Relaxed structures from a DFT study of the reaction SiHCl3* → SiCl3* + H* on Si-terminated tetragonal MoSi2(112) precovered with 16.9 F per nm²

They can include metastable forms and reference structures, such as a clean host or a free molecule. Learned potentials proposed many of the starting structures, and made any amorphous part.

A slab (F21Mo24Si60), relaxed in rev-vdW-DF2 with the first 48 atoms held:
105
Lattice="12.8556 0 0 -3.222 9.6417 0 0 0 27.5" pbc="T T F"
Si 3.178 3.18 6
Si 9.606 3.18 6
Si -0.039 6.394 6
Si 6.389 6.394 6
Si 3.172 9.608 6
Si 9.6 9.608 6
Si 5.609 2.397 6.673
Si 12.036 2.397 6.673
Si 2.392 5.611 6.673
Si 8.82 5.611 6.673
Si -0.825 8.825 6.673
Si 5.603 8.825 6.673
Mo 1.581 1.583 7.321
Mo 8.009 1.583 7.321
Mo 4.793 4.797 7.321
Mo 11.22 4.797 7.321
Mo 1.576 8.011 7.321
Mo 8.004 8.011 7.321
Si 3.982 0.769 7.968
Si 10.41 0.769 7.968
Si 0.765 3.983 7.968
Si 7.193 3.983 7.968
Si 3.977 7.197 7.968
Si 10.404 7.197 7.968
Si 3.196 3.199 8.641
Si 9.624 3.199 8.641
Si -0.02 6.413 8.641
Si 6.407 6.413 8.641
Si 3.191 9.627 8.641
Si 9.619 9.627 8.641
Mo 5.597 2.385 9.289
Mo 12.024 2.385 9.289
Mo 2.38 5.599 9.289
Mo 8.808 5.599 9.289
Mo -0.836 8.813 9.289
Mo 5.591 8.813 9.289
Si 1.57 1.571 9.937
Si 7.997 1.571 9.937
Si 4.781 4.785 9.937
Si 11.209 4.785 9.937
Si 1.564 7.999 9.937
Si 7.992 7.999 9.937
Si 4 0.787 10.609
Si 10.428 0.787 10.609
Si 0.784 4.001 10.609
Si 7.212 4.001 10.609
Si 3.995 7.215 10.609
Si 10.423 7.215 10.609
Mo 3.171 3.175 11.237
Mo 9.597 3.173 11.238
Mo -0.037 6.394 11.236
Mo 6.39 6.397 11.246
Mo 3.173 9.605 11.237
Mo 9.593 9.606 11.238
Si 5.543 8.801 11.847
Si -0.875 8.781 11.929
Si 5.545 2.347 12.016
Si 11.981 2.351 12
Si 2.349 5.539 12.016
Si 8.793 5.541 12.03
Si 1.571 1.603 12.435
Si 7.987 1.617 12.439
Si 1.599 8.017 12.427
Si 8.042 7.995 12.434
Si -1.61 4.814 12.461
Si 4.813 4.808 12.459
Mo 3.967 0.747 13.233
Mo 10.39 0.76 13.242
Mo 0.782 3.998 13.245
Mo 4.022 7.249 13.197
Mo -2.406 7.253 13.184
Mo 7.213 4.016 13.256
Si 5.907 5.939 14.33
Si -0.489 5.976 14.295
Si 5.79 8.632 14.277
Si 2.58 2.416 14.442
Si 9.011 2.45 14.433
Si 2.666 9.019 14.367
Si 9.125 9.025 14.352
Si -0.682 8.713 14.561
F -0.384 3.177 15.028
F 6.062 3.151 15.027
F 3.041 6.327 14.999
F 9.463 6.357 15.026
F 0.537 7.268 14.961
F 6.758 0.84 15.134
F 0.323 0.881 15.139
Si 5.209 1.73 15.079
Si 11.643 1.746 15.09
Si 2.14 4.943 15.064
Si 8.572 4.972 15.072
F 3.578 3.974 15.171
F 10.001 3.998 15.2
F 6.796 7.384 15.155
F 5.413 5.545 15.818
F -0.98 5.591 15.788
F 2.393 8.558 15.899
F 8.794 8.595 15.881
F 2.162 2.179 15.985
F 8.592 2.162 15.97
F -0.981 8.909 16.125
F 4.859 1.704 16.624
F 11.277 1.717 16.631
F 1.694 4.976 16.584
F 8.098 4.99 16.585
